Relaxed point defects in Na4TaBi3O12 (R-3)

Each is one defect in a periodic cell, named by the atoms that it adds and removes. Nearby atoms may have rearranged, and its site needn't be the most stable one. Unless it was free, the lattice is the bulk crystal's, which may come from another functional.

O in place of one Ta atom (Bi12Na16O49Ta3, charge +3, atomic moments summing to 1.7 μB), loosely relaxed in r2SCAN:
80
Lattice="-5.5384 -9.5929 0 -11.0769 0 0 0 -6.3952 -10.5268" pbc="T T T"
Na -13.758 -14.24 -10.252
Na -8.234 -14.315 -10.078
Na -11.092 -9.651 -10.11
Na -5.508 -9.648 -10.111
O -5.749 -14.507 -9.393
O -9.526 -6.375 -9.284
O -9.013 -9.484 -9.192
O -6.759 -7.723 -9.238
O -11.67 -14.185 -9.129
O -14.906 -12.577 -9.101
O -6.485 -11.638 -9.136
O -9.5 -12.618 -9.049
O -11.988 -11.495 -9.04
O -3.204 -9.307 -9.006
O -3.529 -6.527 -8.788
O -10.774 -6.011 -8.804
Bi -8.291 -11.229 -8.097
Bi -5.6 -6.329 -8.144
Bi -13.798 -11.153 -8.049
O -11.459 -8.116 -7.877
Bi -8.373 -7.971 -7.868
Ta -11.083 -12.766 -7.689
Bi -5.441 -12.828 -7.648
Bi -2.952 -7.995 -7.33
O -10.576 -7.912 -6.944
O -7.4 -6.438 -6.868
O -7.729 -9.631 -6.766
O -4.93 -7.832 -6.765
O -12.737 -12.473 -6.725
O -7.304 -12.482 -6.695
O -9.964 -11.525 -6.727
O -4.397 -11.274 -6.733
O -5.058 -4.815 -6.737
O -10.429 -4.857 -6.611
O -13.196 -9.722 -6.516
Na -8.319 -4.67 -5.696
Na -2.999 -4.463 -5.717
Na -11.081 -9.88 -5.555
Na -5.664 -9.687 -5.619
O -2.307 -6.654 -5.635
Na -5.752 -6.455 -4.923
Na -11.104 -6.27 -4.871
Na -13.85 -11.223 -4.821
Na -8.232 -11.228 -4.795
O -3.245 -6.608 -4.575
O -11.901 -8.336 -3.865
O -11.713 -11.26 -3.758
O -15.05 -9.502 -3.846
O -9.371 -9.538 -3.774
O -6.482 -8.356 -3.785
O -8.98 -6.352 -3.825
O -6.6 -4.592 -3.8
O -12.243 -4.502 -3.805
O -3.86 -3.513 -3.796
O -9.208 -3.439 -3.792
O -6.158 -11.009 -3.742
Bi -13.786 -8.122 -2.972
Ta -5.581 -3.253 -2.863
Bi -8.275 -8.047 -2.78
Bi -11.003 -3.111 -2.777
Bi -8.29 -4.848 -2.458
Bi -11.024 -9.671 -2.419
Ta -5.514 -9.558 -2.403
Bi -2.707 -4.601 -2.377
O -13.199 -6.479 -1.711
O -4.411 -8.147 -1.648
O -12.88 -9.351 -1.484
O -4.56 -4.493 -1.484
O -7.053 -3.48 -1.47
O -4.91 -1.829 -1.462
O -7.155 -9.318 -1.407
O -9.882 -8.263 -1.363
O -7.584 -6.525 -1.434
O -10.101 -4.507 -1.426
O -1.594 -3.217 -1.359
O -10.397 -1.527 -1.446
Na -8.237 -1.714 -0.628
Na -11.015 -6.413 -0.451
Na -5.431 -6.36 -0.534
Na -2.87 -1.476 -0.414

O in place of one Ta atom (Bi12Na16O49Ta3, charge -1), loosely relaxed in r2SCAN:
80
Lattice="-5.5384 -9.5929 0 -11.0769 0 0 0 -6.3952 -10.5268" pbc="T T T"
Na -13.865 -14.427 -10.072
Na -8.265 -14.381 -10.07
Na -11.101 -9.554 -10.064
Na -5.533 -9.585 -10.069
O -5.982 -14.675 -9.192
O -6.473 -11.77 -9.154
O -3.198 -9.316 -9.151
O -6.959 -7.696 -9.15
O -12.009 -7.437 -9.188
O -9.738 -6.679 -9.191
O -14.883 -12.604 -9.105
O -9.011 -9.591 -9.095
O -3.802 -6.587 -9.102
O -11.767 -14.21 -9.025
O -9.503 -12.677 -9.027
O -11.964 -11.486 -9.027
O -11.082 -6.396 -8.664
Bi -8.25 -11.291 -8.077
Bi -13.795 -11.099 -8.081
Bi -5.649 -6.396 -8.078
Ta -11.077 -12.789 -7.661
Bi -5.408 -12.935 -7.647
Bi -8.493 -8.041 -7.635
Bi -2.718 -7.809 -7.643
O -4.401 -11.25 -6.795
O -7.529 -9.756 -6.798
O -4.683 -7.788 -6.801
O -7.294 -12.619 -6.703
O -12.721 -12.417 -6.704
O -9.931 -11.552 -6.704
O -13.121 -9.605 -6.71
O -7.276 -6.559 -6.703
O -5.04 -4.807 -6.704
O -10.083 -8.014 -6.48
O -1.899 -6.442 -6.492
O -10.161 -4.757 -6.527
Na -11.07 -9.798 -5.661
Na -5.534 -9.596 -5.673
Na -8.142 -4.69 -5.656
Na -2.95 -4.702 -5.657
Na -11.082 -6.392 -5.229
Na -8.23 -11.212 -4.861
Na -13.853 -11.115 -4.861
Na -5.6 -6.443 -4.862
O -11.722 -11.219 -3.756
O -6.144 -11.033 -3.788
O -15.058 -9.399 -3.792
O -12.035 -8.276 -3.824
O -6.48 -8.344 -3.789
O -8.958 -6.281 -3.823
O -12.221 -4.618 -3.82
O -6.57 -4.545 -3.752
O -3.846 -3.414 -3.752
O -9.4 -9.54 -3.745
O -3.563 -6.268 -3.748
O -9.185 -3.371 -3.749
Bi -13.865 -7.988 -2.824
Bi -8.297 -8.011 -2.82
Bi -11.056 -3.178 -2.817
Ta -5.534 -3.196 -2.826
Bi -11.095 -9.608 -2.43
Ta -5.534 -9.59 -2.407
Bi -8.278 -4.803 -2.427
Bi -2.77 -4.768 -2.429
O -7.222 -9.343 -1.487
O -4.475 -8.254 -1.487
O -10.444 -1.581 -1.484
O -12.936 -9.368 -1.442
O -9.934 -8.163 -1.422
O -13.179 -6.497 -1.422
O -7.566 -6.518 -1.439
O -10.109 -4.519 -1.419
O -4.57 -4.415 -1.435
O -7.075 -3.418 -1.436
O -1.639 -3.295 -1.439
O -4.96 -1.749 -1.435
Na -5.416 -6.365 -0.488
Na -8.336 -1.716 -0.49
Na -2.847 -1.511 -0.487
Na -11.074 -6.395 -0.355

O in place of one Ta atom (Bi12Na16O49Ta3, charge -3), loosely relaxed in r2SCAN:
80
Lattice="-5.5384 -9.5929 0 -11.0769 0 0 0 -6.3952 -10.5268" pbc="T T T"
Na -13.775 -14.328 -10.083
Na -8.183 -14.394 -10.01
Na -11.114 -9.62 -10.044
Na -5.655 -9.614 -10.045
O -12.397 -8.016 -9.294
O -5.73 -14.536 -9.215
O -9.41 -6.47 -9.151
O -3.834 -6.55 -9.163
O -6.492 -11.712 -9.132
O -9.008 -9.538 -9.111
O -6.881 -7.709 -9.131
O -11.751 -14.198 -9.018
O -14.866 -12.629 -9.042
O -9.501 -12.645 -9.034
O -12.019 -11.503 -9.03
O -3.634 -9.461 -9.041
O -10.839 -6.245 -8.851
Bi -8.256 -11.243 -8.082
Bi -13.871 -11.074 -8.067
Bi -5.595 -6.389 -8.071
Bi -2.631 -7.832 -7.783
Ta -11.105 -12.758 -7.671
Bi -8.489 -7.955 -7.664
Bi -5.421 -12.979 -7.588
O -7.541 -9.703 -6.802
O -4.603 -7.725 -6.783
O -7.347 -12.588 -6.692
O -12.731 -12.42 -6.69
O -9.966 -11.489 -6.73
O -4.431 -11.316 -6.704
O -13.179 -9.63 -6.687
O -7.224 -6.54 -6.682
O -5.032 -4.757 -6.698
O -1.902 -6.429 -6.572
O -10.03 -7.996 -6.435
O -10.212 -4.677 -6.287
Na -11.114 -9.759 -5.714
Na -5.507 -9.561 -5.731
Na -8.128 -4.696 -5.658
Na -2.941 -4.733 -5.699
Na -11.138 -6.419 -5.279
Na -8.242 -11.206 -4.904
Na -13.867 -11.139 -4.899
Na -5.584 -6.44 -4.897
O -11.721 -11.219 -3.77
O -6.162 -11.038 -3.784
O -15.063 -9.43 -3.794
O -12.03 -8.289 -3.838
O -6.468 -8.345 -3.789
O -8.946 -6.279 -3.799
O -3.564 -6.288 -3.765
O -12.224 -4.642 -3.832
O -3.855 -3.419 -3.772
O -9.38 -9.548 -3.744
O -6.576 -4.549 -3.749
O -9.165 -3.354 -3.706
Bi -13.867 -8.011 -2.843
Bi -8.282 -8.014 -2.811
Bi -11.062 -3.194 -2.83
Ta -5.535 -3.198 -2.835
Bi -11.077 -9.615 -2.441
Ta -5.539 -9.609 -2.399
Bi -8.275 -4.802 -2.401
Bi -2.778 -4.785 -2.449
O -12.918 -9.372 -1.456
O -7.222 -9.35 -1.477
O -4.474 -8.26 -1.504
O -4.591 -4.447 -1.467
O -1.648 -3.322 -1.458
O -4.948 -1.763 -1.455
O -10.437 -1.592 -1.492
O -9.937 -8.147 -1.437
O -13.173 -6.517 -1.446
O -7.542 -6.521 -1.422
O -10.125 -4.542 -1.42
O -7.083 -3.389 -1.438
Na -5.383 -6.374 -0.4
Na -8.358 -1.648 -0.419
Na -2.869 -1.615 -0.397
Na -11.064 -6.401 -0.328

O in place of one Ta atom (Bi12Na16O49Ta3, charge +2, atomic moments summing to 0.9 μB), loosely relaxed in r2SCAN:
80
Lattice="-5.5384 -9.5929 0 -11.0769 0 0 0 -6.3952 -10.5268" pbc="T T T"
Na -13.758 -14.224 -10.23
Na -8.239 -14.298 -10.076
Na -5.505 -9.636 -10.07
Na -11.13 -9.629 -10.026
O -5.803 -14.491 -9.387
O -9.59 -6.342 -9.332
O -8.992 -9.498 -9.216
O -6.806 -7.726 -9.214
O -11.677 -14.217 -9.119
O -14.903 -12.554 -9.079
O -9.504 -12.616 -9.057
O -6.485 -11.637 -9.125
O -12.005 -11.523 -9.034
O -3.163 -9.305 -9.018
O -3.543 -6.51 -8.861
O -10.823 -6.023 -8.841
Bi -8.302 -11.21 -8.1
Bi -5.589 -6.373 -8.136
Bi -13.799 -11.12 -8.018
O -11.563 -8.264 -7.966
Bi -8.467 -7.956 -7.83
Ta -11.091 -12.793 -7.697
Bi -5.446 -12.837 -7.634
Bi -2.79 -7.924 -7.393
O -10.601 -8.099 -7.006
O -7.746 -9.624 -6.761
O -4.808 -7.824 -6.787
O -7.376 -6.472 -6.832
O -12.733 -12.471 -6.713
O -7.322 -12.484 -6.705
O -9.966 -11.56 -6.727
O -4.413 -11.279 -6.716
O -5.057 -4.829 -6.737
O -10.406 -4.836 -6.603
O -13.294 -9.712 -6.451
Na -5.622 -9.646 -5.656
Na -8.303 -4.673 -5.706
Na -3.026 -4.449 -5.727
Na -11.122 -9.898 -5.621
O -2.278 -6.609 -5.6
Na -5.717 -6.469 -4.947
Na -11.083 -6.292 -4.941
Na -13.87 -11.228 -4.816
Na -8.212 -11.196 -4.835
O -3.232 -6.592 -4.547
O -11.897 -8.34 -3.875
O -11.709 -11.264 -3.761
O -15.046 -9.505 -3.834
O -9.365 -9.539 -3.77
O -6.475 -8.353 -3.789
O -8.978 -6.342 -3.821
O -6.586 -4.595 -3.787
O -12.215 -4.513 -3.799
O -3.845 -3.489 -3.791
O -9.198 -3.432 -3.769
O -6.144 -11.008 -3.741
Bi -13.774 -8.116 -2.976
Ta -5.573 -3.247 -2.856
Bi -8.272 -8.039 -2.786
Bi -11.002 -3.107 -2.757
Bi -11.027 -9.667 -2.425
Ta -5.508 -9.55 -2.406
Bi -8.284 -4.848 -2.446
Bi -2.698 -4.607 -2.39
O -4.41 -8.132 -1.657
O -13.195 -6.48 -1.705
O -12.88 -9.353 -1.487
O -4.548 -4.493 -1.488
O -7.045 -3.472 -1.465
O -4.911 -1.82 -1.453
O -7.159 -9.317 -1.419
O -9.886 -8.242 -1.378
O -7.569 -6.524 -1.431
O -10.092 -4.495 -1.404
O -1.597 -3.217 -1.359
O -10.395 -1.515 -1.435
Na -8.238 -1.71 -0.587
Na -5.42 -6.345 -0.505
Na -11.03 -6.404 -0.43
Na -2.868 -1.468 -0.391

O in place of one Ta atom (Bi12Na16O49Ta3, charge +4, atomic moments summing to 2.5 μB), loosely relaxed in r2SCAN:
80
Lattice="-5.5384 -9.5929 0 -11.0769 0 0 0 -6.3952 -10.5268" pbc="T T T"
Na -13.734 -14.21 -10.275
Na -5.491 -9.622 -10.153
Na -8.276 -14.33 -10.11
Na -11.111 -9.659 -10.136
O -5.888 -14.42 -9.301
O -6.508 -11.559 -9.198
O -9.068 -9.462 -9.156
O -6.771 -7.741 -9.232
O -9.592 -6.175 -9.154
O -11.676 -14.189 -9.127
O -14.895 -12.559 -9.105
O -9.516 -12.633 -9.077
O -10.934 -6.077 -9.083
O -11.982 -11.504 -9.046
O -3.187 -9.296 -8.989
O -3.54 -6.53 -8.786
Bi -5.601 -6.337 -8.156
Bi -8.313 -11.242 -8.138
Bi -13.764 -11.129 -8.042
Bi -5.447 -12.732 -7.753
Bi -8.331 -8.028 -7.815
Ta -11.081 -12.789 -7.694
O -11.408 -8.129 -7.737
Bi -2.961 -7.982 -7.311
O -10.491 -7.745 -6.896
O -7.409 -6.441 -6.877
O -7.284 -12.574 -6.789
O -7.683 -9.705 -6.776
O -4.943 -7.835 -6.763
O -12.728 -12.47 -6.731
O -9.935 -11.553 -6.737
O -4.389 -11.271 -6.737
O -5.076 -4.829 -6.736
O -13.19 -9.715 -6.503
O -10.383 -4.776 -6.514
Na -3.025 -4.477 -5.719
Na -11.065 -9.893 -5.555
Na -5.641 -9.684 -5.585
O -2.306 -6.657 -5.618
Na -8.174 -4.677 -5.641
Na -5.728 -6.483 -4.896
Na -13.846 -11.222 -4.79
Na -8.222 -11.237 -4.783
Na -11.106 -6.345 -4.743
O -3.239 -6.611 -4.56
O -11.92 -8.361 -3.87
O -11.707 -11.267 -3.769
O -15.054 -9.5 -3.837
O -9.374 -9.535 -3.787
O -6.474 -8.366 -3.774
O -8.959 -6.36 -3.845
O -6.595 -4.603 -3.806
O -12.235 -4.51 -3.82
O -9.235 -3.48 -3.837
O -3.858 -3.516 -3.812
O -6.154 -11.017 -3.736
Bi -13.785 -8.141 -2.944
Ta -5.577 -3.255 -2.87
Bi -8.278 -8.053 -2.784
Bi -11.003 -3.119 -2.776
Bi -8.293 -4.856 -2.467
Bi -11.018 -9.68 -2.424
Ta -5.518 -9.569 -2.39
Bi -2.708 -4.605 -2.396
O -13.201 -6.482 -1.72
O -4.405 -8.178 -1.605
O -12.865 -9.358 -1.466
O -4.555 -4.495 -1.495
O -7.061 -3.476 -1.489
O -4.907 -1.838 -1.464
O -7.156 -9.316 -1.398
O -9.889 -8.263 -1.37
O -7.603 -6.53 -1.432
O -10.093 -4.503 -1.426
O -1.597 -3.228 -1.369
O -10.394 -1.537 -1.436
Na -5.462 -6.359 -0.596
Na -8.234 -1.716 -0.624
Na -11.022 -6.415 -0.476
Na -2.86 -1.476 -0.43

O in place of one Ta atom (Bi12Na16O49Ta3, charge -2, atomic moments summing to 0.9 μB), loosely relaxed in r2SCAN:
80
Lattice="-5.5384 -9.5929 0 -11.0769 0 0 0 -6.3952 -10.5268" pbc="T T T"
Na -13.804 -14.361 -10.075
Na -11.098 -9.621 -10.061
Na -8.22 -14.391 -10.032
Na -5.599 -9.604 -10.043
O -12.338 -7.923 -9.286
O -5.803 -14.593 -9.197
O -14.879 -12.625 -9.056
O -6.478 -11.731 -9.133
O -9.002 -9.555 -9.113
O -3.481 -9.414 -9.089
O -6.905 -7.706 -9.139
O -3.827 -6.567 -9.144
O -9.524 -6.513 -9.149
O -11.755 -14.2 -9.022
O -9.502 -12.653 -9.037
O -12.005 -11.496 -9.031
O -10.887 -6.251 -8.707
Bi -8.258 -11.258 -8.083
Bi -13.845 -11.09 -8.067
Bi -5.616 -6.387 -8.072
Ta -11.096 -12.768 -7.668
Bi -8.483 -7.988 -7.661
Bi -2.667 -7.814 -7.726
Bi -5.421 -12.95 -7.608
O -7.532 -9.724 -6.806
O -4.633 -7.736 -6.784
O -7.334 -12.602 -6.703
O -12.729 -12.419 -6.695
O -9.956 -11.506 -6.727
O -4.426 -11.278 -6.74
O -13.155 -9.615 -6.708
O -7.245 -6.545 -6.692
O -5.033 -4.77 -6.701
O -1.874 -6.416 -6.578
O -10.047 -7.997 -6.466
O -10.206 -4.674 -6.351
Na -11.094 -9.766 -5.698
Na -5.515 -9.563 -5.702
Na -8.134 -4.693 -5.66
Na -2.937 -4.731 -5.688
Na -11.113 -6.407 -5.263
Na -8.24 -11.212 -4.889
Na -13.861 -11.126 -4.887
Na -5.588 -6.438 -4.882
O -11.719 -11.223 -3.766
O -6.159 -11.036 -3.78
O -15.061 -9.421 -3.789
O -12.035 -8.29 -3.831
O -6.475 -8.344 -3.787
O -8.955 -6.279 -3.807
O -3.552 -6.287 -3.77
O -12.22 -4.632 -3.826
O -6.577 -4.549 -3.751
O -3.852 -3.425 -3.767
O -9.388 -9.542 -3.75
O -9.172 -3.355 -3.719
Bi -13.867 -8.005 -2.833
Bi -8.292 -8.013 -2.814
Bi -11.06 -3.186 -2.823
Ta -5.534 -3.202 -2.831
Bi -11.08 -9.617 -2.438
Ta -5.539 -9.6 -2.399
Bi -8.278 -4.8 -2.413
Bi -2.776 -4.786 -2.447
O -12.923 -9.374 -1.451
O -7.222 -9.34 -1.476
O -4.475 -8.255 -1.498
O -4.583 -4.448 -1.461
O -1.65 -3.317 -1.455
O -4.948 -1.763 -1.451
O -10.446 -1.587 -1.483
O -9.938 -8.155 -1.431
O -13.179 -6.512 -1.434
O -7.557 -6.518 -1.427
O -10.119 -4.535 -1.421
O -7.078 -3.403 -1.435
Na -5.396 -6.382 -0.425
Na -8.349 -1.676 -0.449
Na -2.848 -1.571 -0.428
Na -11.069 -6.402 -0.342

O in place of one Bi atom (Bi11Na16O49Ta4, charge +1), relaxed in r2SCAN:
80
Lattice="-5.5384 -9.5929 0 -11.0769 0 0 0 -6.3952 -10.5268" pbc="T T T"
Na -5.428 -9.716 -10.231
Na -13.885 -14.428 -10.098
Na -8.317 -14.281 -10.075
Na -11.047 -9.486 -10.114
O -12.146 -11.733 -9.256
O -12.015 -13.198 -9.179
O -4.1 -6.818 -9.186
O -6.222 -14.394 -9.058
O -8.831 -9.34 -9.066
O -12.301 -7.684 -9.087
O -6.136 -7.696 -9.125
O -9.444 -6.67 -9.058
O -14.999 -12.706 -9.024
O -9.489 -12.568 -8.962
O -6.483 -11.436 -9.048
O -3.379 -9.555 -9.047
O -5.282 -6.936 -8.506
Ta -11.128 -6.398 -8.156
Bi -13.883 -11.286 -7.964
Bi -8.303 -11.129 -8.034
Bi -5.596 -12.839 -7.686
Bi -2.751 -8.068 -7.619
Ta -10.943 -12.844 -7.472
Bi -8.389 -7.888 -7.538
O -4.609 -7.876 -6.759
O -10.312 -7.708 -6.78
O -1.652 -6.538 -6.78
O -10.512 -5.012 -6.762
O -12.703 -12.503 -6.669
O -7.383 -12.525 -6.663
O -10.007 -11.32 -6.715
O -13.078 -9.755 -6.671
O -7.319 -6.439 -6.742
O -4.821 -4.716 -6.659
O -4.414 -11.448 -6.605
O -7.642 -9.652 -6.637
Na -2.779 -4.836 -5.669
Na -8.382 -4.727 -5.691
Na -5.57 -9.653 -5.584
Na -11.023 -9.596 -5.615
Na -5.583 -6.387 -5.135
Na -11.102 -6.424 -4.879
Na -8.29 -11.235 -4.783
Na -13.789 -11.147 -4.749
O -11.66 -11.216 -3.802
O -9.399 -9.448 -3.798
O -12.034 -8.313 -3.805
O -3.47 -6.351 -3.842
O -9.008 -6.285 -3.793
O -12.189 -4.643 -3.828
O -6.605 -4.526 -3.832
O -3.825 -3.482 -3.818
O -9.255 -3.405 -3.816
O -6.196 -11.024 -3.736
O -15.051 -9.457 -3.745
O -6.456 -8.318 -3.746
Ta -5.511 -3.225 -2.902
Bi -13.859 -8.042 -2.793
Bi -8.278 -7.988 -2.788
Bi -11.082 -3.172 -2.802
Bi -8.266 -4.762 -2.469
Bi -2.779 -4.831 -2.481
Bi -11.051 -9.646 -2.429
Ta -5.554 -9.582 -2.371
O -4.599 -4.507 -1.526
O -7.059 -3.366 -1.501
O -4.857 -1.804 -1.512
O -12.873 -9.398 -1.401
O -7.223 -9.312 -1.424
O -4.454 -8.288 -1.434
O -9.912 -8.209 -1.385
O -13.178 -6.53 -1.44
O -7.61 -6.466 -1.421
O -10.05 -4.431 -1.393
O -1.65 -3.391 -1.435
O -10.507 -1.584 -1.428
Na -10.982 -6.338 -0.621
Na -5.499 -6.417 -0.454
Na -8.386 -1.675 -0.531
Na -2.753 -1.626 -0.503

O in place of one Bi atom (Bi11Na16O49Ta4, charge +3, atomic moments summing to 1.7 μB), loosely relaxed in r2SCAN:
80
Lattice="-5.5384 -9.5929 0 -11.0769 0 0 0 -6.3952 -10.5268" pbc="T T T"
Na -14.001 -14.572 -10.201
Na -5.593 -9.558 -10.173
Na -8.259 -14.283 -10.097
Na -11.06 -9.485 -10.021
O -6.672 -6.978 -9.633
O -11.799 -14.358 -9.253
O -14.935 -12.654 -9.163
O -9.506 -12.569 -9.151
O -5.79 -6.119 -9.199
O -6.149 -14.416 -9.081
O -11.976 -11.557 -9.118
O -6.465 -11.456 -9.096
O -8.79 -9.403 -9.099
O -9.5 -6.752 -9.042
O -1.345 -7.634 -8.949
O -3.604 -9.352 -8.843
Bi -13.838 -11.222 -8.124
Bi -8.291 -11.21 -8.088
Ta -11.154 -6.42 -8.091
Ta -11.075 -12.8 -7.856
O -3.799 -5.741 -7.886
Bi -5.518 -12.844 -7.76
Bi -8.401 -7.939 -7.557
Bi -2.718 -8.073 -7.333
O -4.561 -5.029 -7.064
O -12.711 -12.719 -6.904
O -10.057 -11.642 -6.779
O -12.906 -9.873 -6.764
O -10.463 -4.989 -6.769
O -7.335 -12.566 -6.735
O -4.331 -11.449 -6.701
O -10.281 -7.729 -6.744
O -7.172 -6.685 -6.652
O -7.814 -9.765 -6.613
O -1.52 -6.541 -6.581
Na -8.324 -4.849 -5.77
Na -10.894 -9.685 -5.671
Na -5.776 -9.898 -5.631
O -4.188 -8.252 -5.618
Na -2.623 -4.764 -5.566
Na -13.671 -11.304 -4.935
Na -11.03 -6.354 -4.852
Na -8.304 -11.244 -4.761
Na -5.702 -6.501 -4.841
O -3.728 -9.085 -4.589
O -11.967 -8.217 -3.859
O -11.634 -11.199 -3.837
O -9.404 -9.46 -3.781
O -8.967 -6.233 -3.841
O -3.514 -6.192 -3.838
O -12.182 -4.608 -3.758
O -6.567 -4.509 -3.82
O -9.242 -3.364 -3.798
O -3.809 -3.431 -3.777
O -6.179 -11.002 -3.68
O -6.559 -8.427 -3.71
Bi -13.826 -7.904 -2.932
Ta -5.506 -3.182 -2.878
Bi -8.39 -7.943 -2.798
Bi -11.044 -3.169 -2.743
Bi -11.111 -9.618 -2.467
Bi -8.249 -4.737 -2.474
Bi -2.776 -4.744 -2.407
Ta -5.816 -9.609 -2.25
O -13.06 -9.438 -1.667
O -4.5 -8.314 -1.746
O -7.584 -6.491 -1.469
O -4.585 -4.395 -1.452
O -7.062 -3.342 -1.503
O -4.928 -1.73 -1.471
O -10 -8.158 -1.403
O -13.242 -6.516 -1.435
O -10.024 -4.445 -1.374
O -1.624 -3.34 -1.36
O -10.508 -1.547 -1.413
O -7.36 -9.351 -1.266
Na -11.096 -6.298 -0.557
Na -5.463 -6.336 -0.515
Na -8.413 -1.66 -0.525
Na -2.838 -1.685 -0.347

O in place of one Bi atom (Bi11Na16O49Ta4, charge -1, atomic moments summing to 1.7 μB), loosely relaxed in r2SCAN:
80
Lattice="-5.5384 -9.5929 0 -11.0769 0 0 0 -6.3952 -10.5268" pbc="T T T"
Na -5.444 -9.663 -10.192
Na -13.823 -14.458 -10.039
Na -8.351 -14.356 -10.041
Na -11.103 -9.499 -10.002
O -4.171 -6.833 -9.283
O -6.297 -7.686 -9.217
O -6.199 -14.37 -9.066
O -11.814 -13.815 -9.12
O -14.936 -12.676 -9.076
O -11.991 -11.478 -9.103
O -6.464 -11.426 -9.077
O -3.431 -9.532 -9.052
O -8.806 -9.342 -9.1
O -1.301 -7.626 -9.075
O -9.477 -6.671 -9.083
O -9.425 -12.582 -9.015
O -5.454 -6.708 -8.785
Bi -13.758 -11.236 -8.055
Ta -11.17 -6.403 -8.137
Bi -8.286 -11.138 -8.046
Bi -5.515 -12.804 -7.722
Ta -10.984 -12.863 -7.585
Bi -2.882 -8.029 -7.576
Bi -8.351 -7.862 -7.603
O -9.973 -11.313 -6.778
O -10.295 -7.712 -6.818
O -1.639 -6.526 -6.769
O -10.497 -4.99 -6.768
O -12.691 -12.503 -6.68
O -7.307 -12.504 -6.668
O -4.332 -11.434 -6.655
O -13.058 -9.716 -6.707
O -7.621 -9.631 -6.669
O -7.396 -6.43 -6.659
O -4.811 -4.651 -6.646
O -4.522 -7.899 -6.501
Na -11.031 -9.606 -5.707
Na -2.762 -4.813 -5.713
Na -8.388 -4.666 -5.724
Na -5.529 -9.668 -5.607
Na -5.573 -6.348 -5.231
Na -11.1 -6.424 -4.916
Na -8.299 -11.207 -4.844
Na -13.781 -11.14 -4.841
O -11.669 -11.198 -3.812
O -9.41 -9.432 -3.815
O -12.06 -8.295 -3.823
O -9.013 -6.263 -3.791
O -3.506 -6.328 -3.819
O -12.197 -4.646 -3.814
O -6.609 -4.512 -3.82
O -3.821 -3.452 -3.803
O -9.26 -3.38 -3.793
O -6.21 -11.033 -3.726
O -15.055 -9.51 -3.692
O -6.466 -8.334 -3.74
Ta -5.516 -3.203 -2.906
Bi -13.889 -8.037 -2.799
Bi -8.287 -7.974 -2.793
Bi -11.096 -3.174 -2.777
Bi -8.273 -4.755 -2.457
Bi -2.792 -4.822 -2.467
Bi -11.064 -9.615 -2.446
Ta -5.576 -9.591 -2.355
O -4.617 -4.481 -1.519
O -7.074 -3.337 -1.506
O -4.87 -1.774 -1.526
O -12.897 -9.397 -1.431
O -7.262 -9.322 -1.426
O -4.49 -8.274 -1.438
O -9.94 -8.154 -1.421
O -13.194 -6.532 -1.434
O -7.588 -6.461 -1.431
O -10.068 -4.446 -1.389
O -1.679 -3.371 -1.43
O -10.536 -1.588 -1.399
Na -8.392 -1.644 -0.49
Na -5.49 -6.41 -0.418
Na -11.037 -6.299 -0.417
Na -2.794 -1.635 -0.426

O in place of one Bi atom (Bi11Na16O49Ta4, charge -3), loosely relaxed in r2SCAN:
80
Lattice="-5.5384 -9.5929 0 -11.0769 0 0 0 -6.3952 -10.5268" pbc="T T T"
Na -5.483 -9.658 -10.136
Na -13.733 -14.462 -9.978
Na -8.379 -14.449 -9.989
Na -11.04 -9.396 -9.944
O -6.452 -7.808 -9.164
O -4.205 -6.957 -9.217
O -6.169 -14.384 -9.072
O -11.755 -13.942 -9.126
O -14.899 -12.651 -9.097
O -9.4 -12.623 -9.071
O -6.478 -11.455 -9.085
O -8.805 -9.393 -9.116
O -1.264 -7.588 -9.111
O -9.429 -6.667 -9.092
O -11.889 -11.245 -9.034
O -3.471 -9.55 -9.033
O -5.55 -6.678 -8.902
Bi -13.68 -11.198 -8.068
Ta -11.14 -6.443 -8.138
Bi -8.318 -11.17 -8.035
Ta -11.012 -13.001 -7.741
Bi -5.479 -12.811 -7.744
Bi -8.224 -7.875 -7.659
Bi -2.977 -7.982 -7.562
O -10.224 -7.744 -6.87
O -9.958 -11.377 -6.786
O -1.6 -6.543 -6.764
O -10.456 -4.989 -6.777
O -12.688 -12.534 -6.731
O -7.261 -12.524 -6.671
O -4.305 -11.441 -6.67
O -13.097 -9.657 -6.686
O -7.605 -9.665 -6.67
O -4.753 -4.666 -6.648
O -7.45 -6.502 -6.478
O -4.437 -7.922 -6.228
Na -11.014 -9.635 -5.814
Na -8.38 -4.648 -5.767
Na -2.737 -4.808 -5.746
Na -5.548 -9.702 -5.603
Na -5.561 -6.279 -5.288
Na -11.077 -6.435 -4.964
Na -8.326 -11.219 -4.889
Na -13.788 -11.125 -4.892
O -11.689 -11.192 -3.806
O -9.424 -9.44 -3.812
O -12.066 -8.276 -3.824
O -9.037 -6.272 -3.768
O -3.529 -6.314 -3.81
O -12.202 -4.658 -3.805
O -6.612 -4.508 -3.812
O -9.261 -3.384 -3.791
O -3.826 -3.438 -3.781
O -6.227 -11.049 -3.701
O -15.063 -9.553 -3.659
O -6.472 -8.376 -3.723
Ta -5.529 -3.193 -2.899
Bi -13.911 -8.038 -2.819
Bi -8.287 -7.986 -2.792
Bi -11.096 -3.19 -2.768
Bi -8.273 -4.764 -2.456
Bi -2.806 -4.823 -2.458
Bi -11.082 -9.606 -2.447
Ta -5.582 -9.608 -2.325
O -12.921 -9.394 -1.455
O -4.635 -4.473 -1.509
O -7.089 -3.336 -1.507
O -4.89 -1.766 -1.521
O -7.275 -9.342 -1.409
O -4.509 -8.262 -1.445
O -9.943 -8.15 -1.425
O -13.206 -6.536 -1.441
O -7.559 -6.471 -1.448
O -10.078 -4.48 -1.399
O -1.688 -3.371 -1.431
O -10.516 -1.605 -1.389
Na -5.492 -6.426 -0.375
Na -2.812 -1.674 -0.354
Na -8.328 -1.626 -0.411
Na -11.1 -6.267 -0.313
